Relaxed structures: P63/mmc Zr3Al3C5(0001) on P63/mmc TaS2(0001)

1 cell of Zr3Al3C5(0001) on 1 of TaS2(0001), with [2-1-10] along [11-20]; the film is strained by −0.7% and −0.7% in the plane and +0.5% along its normal. The learned potential PET-MAD placed the film on the substrate, for up to three pairs of terminations. DFT then relaxed up to 6 Å on each side of the interface, with the rest of the substrate held and the rest of the film rigid, and the same atoms of each slab alone.

The interface (3 Al, 5 C, 4 S, 2 Ta and 3 Zr atoms), relaxed in r2SCAN+rVV10:
17
Lattice="3.322 0 0 -1.661 2.8769 0 0 0 38.4" pbc="T T F"
S -0.005 1.924 7.441
Ta -0.003 0.008 9
S -0.001 1.929 10.546
S 1.648 0.967 13.483
Ta 3.304 0.011 15.007
S 1.644 0.969 16.57
Al 1.652 0.965 18.877
C -0.009 1.924 19.603
Zr 3.31 0.008 21.141
C 1.65 0.967 22.421
Zr -0.014 1.927 23.81
C 3.311 0.007 25.204
Zr 1.65 0.966 26.465
C -0.01 1.927 27.892
Al 3.312 0.009 28.778
C 3.308 0.005 30.744
Al -0.014 1.923 30.956

The strained slab of P63/mmc Zr3Al3C5(0001) alone (3 Al, 5 C and 3 Zr atoms), relaxed in r2SCAN+rVV10:
11
Lattice="3.322 0 0 -1.661 2.8769 0 0 0 25.6" pbc="T T F"
Al 1.648 0.967 6.783
C -0.013 1.926 7.318
Zr 3.313 0.005 9.035
C 1.649 0.966 10.255
Zr -0.013 1.926 11.657
C 3.313 0.005 13.049
Zr 1.652 0.964 14.31
C -0.007 1.924 15.737
Al 3.315 0.006 16.623
C 3.31 0.003 18.589
Al -0.012 1.921 18.801
